Relaxed structures: In0.1875Ga0.8125P/Al0.125Ga0.875As on AlAs0.75P0.25(110)

Each layer is strained to the substrate's lattice, and an alloy is one quasirandom cell.

Bulk In0.1875Ga0.8125P, strained in its (110) plane (In0.1875Ga0.8125P), relaxed in r2SCAN+rVV10:
{"group": "Pmm2", "cell": {"a": 7.74, "b": 7.941, "c": 11.23}, "sites": [["Ga", "1b", 0, 0.5, 0.9983], ["Ga", "1c", 0.5, 0, 0.0003], ["Ga", "1c", 0.5, 0, 0.5011], ["Ga", "1d", 0.5, 0.5, 0.5002], ["Ga", "1d", 0.5, 0.5, 0.9991], ["Ga", "4i", 0.2562, 0.252, 0.7518], ["Ga", "4i", 0.2566, 0.2518, 0.2469], ["In", "1a", 0, 0, 0.4983], ["In", "1a", 0, 0, 0.9984], ["In", "1b", 0, 0.5, 0.4983], ["P", "2e", 0.261, 0, 0.6335], ["P", "2e", 0.2633, 0, 0.1309], ["P", "2f", 0.2521, 0.5, 0.1232], ["P", "2f", 0.263, 0.5, 0.6314], ["P", "2g", 0, 0.2501, 0.36], ["P", "2g", 0, 0.2617, 0.8686], ["P", "2h", 0.5, 0.2497, 0.8801], ["P", "2h", 0.5, 0.2517, 0.3781]]}

Bulk Al0.125Ga0.875As, strained in its (110) plane (2 Al, 16 As and 14 Ga atoms), relaxed in r2SCAN+rVV10:
32
Lattice="7.9408 0 0 0 11.23 0 0 0 8.0273" pbc="T T T"
Ga 3.972 -0.001 1.004
Al 7.939 0.004 1.002
As 1.985 4.206 1.003
As 5.956 4.207 1.004
Ga 0 5.621 1.006
Ga 3.97 5.621 1.006
As 1.983 9.822 1.003
As 5.957 9.82 1.005
As 0 1.4 3.009
As 3.97 1.399 3.01
Ga 1.986 2.816 3.013
Ga 5.955 2.813 3.013
As 3.971 7.015 3.011
As 7.94 7.016 3.01
Ga 1.987 8.426 3.01
Ga 5.954 8.426 3.01
Ga 3.973 0.003 5.017
Ga 7.939 0.006 5.016
As 1.986 4.208 5.018
As 5.955 4.209 5.017
Ga 0 5.621 5.015
Ga 3.971 5.621 5.015
As 1.985 9.822 5.017
As 5.956 9.82 5.016
As 0.001 1.399 7.024
As 3.969 1.399 7.024
Al 1.984 2.813 7.022
Ga 5.954 2.81 7.022
As 0 7.014 7.024
As 3.97 7.012 7.023
Ga 1.987 8.426 7.024
Ga 5.954 8.425 7.024

A superlattice of the two layers (4 Al, 32 As, 54 Ga, 6 In and 32 P atoms), relaxed in r2SCAN:
128
Lattice="7.9408 0 0 0 11.23 0 0 0 31.5345" pbc="T T T"
P 1.985 4.019 1.008
P 5.955 4.02 1.004
In -0.001 5.562 1.006
In 3.971 5.562 0.999
P 2.079 9.732 1.01
P 5.864 9.731 1.011
In 0 11.176 1
Ga 3.972 11.162 1.039
P 0 1.438 3.036
P 3.971 1.358 2.963
Ga 2 2.737 2.989
Ga 5.942 2.737 2.983
P 0.001 7.081 3.024
P 3.971 7.057 3.035
Ga 2.002 8.404 2.982
Ga 5.941 8.403 2.983
P 1.998 4.213 4.869
P 5.943 4.213 4.866
Ga 0.001 5.592 4.873
Ga 3.971 5.582 4.872
P 1.985 9.85 4.866
P 5.957 9.85 4.867
Ga 0 11.2 4.871
Ga 3.971 11.19 4.874
P 0 1.434 6.708
Ga 5.942 2.74 6.748
P 0 7.079 6.723
P 3.971 7.053 6.712
P 3.971 1.354 6.789
Ga 2 2.739 6.75
Ga 2.003 8.408 6.753
Ga 5.939 8.408 6.753
P 1.985 4.011 8.735
P 5.956 4.011 8.734
P 2.08 9.724 8.733
P 5.862 9.723 8.733
Ga 3.971 11.18 8.734
In 0 5.568 8.753
In 3.971 5.567 8.76
In 0 11.181 8.755
P 3.971 1.346 10.684
Ga 2 2.733 10.713
Ga 5.941 2.733 10.712
Ga 2.004 8.419 10.718
Ga 5.938 8.419 10.718
P 0 1.43 10.806
P 0 7.094 10.775
P 3.971 7.062 10.804
P 1.992 4.221 12.576
P 5.949 4.221 12.576
Ga 0 5.59 12.615
Ga 3.971 5.585 12.645
P 1.985 9.847 12.609
P 5.956 9.847 12.609
Ga 3.971 11.197 12.613
Ga 0 11.202 12.656
P 0 1.434 14.522
P 3.97 1.429 14.487
Ga 1.986 2.782 14.465
Ga 5.955 2.782 14.466
P 0 7.025 14.507
P 3.971 7.032 14.52
Ga 1.986 8.379 14.476
Ga 5.955 8.379 14.475
Ga 3.97 0.048 16.416
Al 0 0.054 16.436
As 1.987 4.233 16.445
As 5.954 4.233 16.447
Ga 0 5.661 16.435
Ga 3.971 5.664 16.442
As 1.982 9.849 16.443
As 5.96 9.85 16.442
As 3.97 1.426 18.446
As 0 1.43 18.454
Ga 1.986 2.848 18.459
Ga 5.954 2.846 18.462
As -0.001 7.047 18.451
As 3.971 7.047 18.456
Ga 1.987 8.464 18.46
Ga 5.954 8.464 18.458
Ga 3.972 0.035 20.46
Ga 7.94 0.037 20.458
As 1.987 4.239 20.468
As 5.954 4.239 20.469
Ga 0 5.652 20.457
Ga 3.97 5.652 20.457
As 1.985 9.854 20.469
As 5.956 9.853 20.467
As 0.002 1.431 22.462
As 3.967 1.427 22.473
Al 1.985 2.843 22.474
Ga 5.954 2.839 22.476
As 0 7.046 22.466
As 3.97 7.046 22.46
Ga 1.987 8.458 22.476
Ga 5.954 8.458 22.476
Ga 3.971 0.032 24.487
Al 7.939 0.037 24.462
As 1.986 4.236 24.483
As 5.954 4.237 24.485
Ga 0 5.648 24.469
Ga 3.97 5.649 24.461
As 1.981 9.853 24.488
As 5.959 9.852 24.488
As 0 1.44 26.454
As 3.969 1.44 26.493
Ga 1.984 2.854 26.505
Ga 5.956 2.851 26.504
As 3.971 7.044 26.458
As 7.939 7.034 26.475
Ga 1.984 8.45 26.495
Ga 5.955 8.449 26.495
Ga 7.939 0.034 28.44
Ga 3.97 5.649 28.448
Ga 3.971 0.033 28.491
As 1.993 4.232 28.532
As 5.947 4.232 28.53
Ga 0 5.651 28.486
As 1.985 9.86 28.496
As 5.955 9.859 28.495
As 0.002 1.443 30.409
As 0 7.106 30.446
As 3.97 7.07 30.414
As 3.965 1.35 30.546
Al 2.003 2.804 30.534
Ga 5.934 2.796 30.53
Ga 2.005 8.492 30.527
Ga 5.936 8.491 30.527
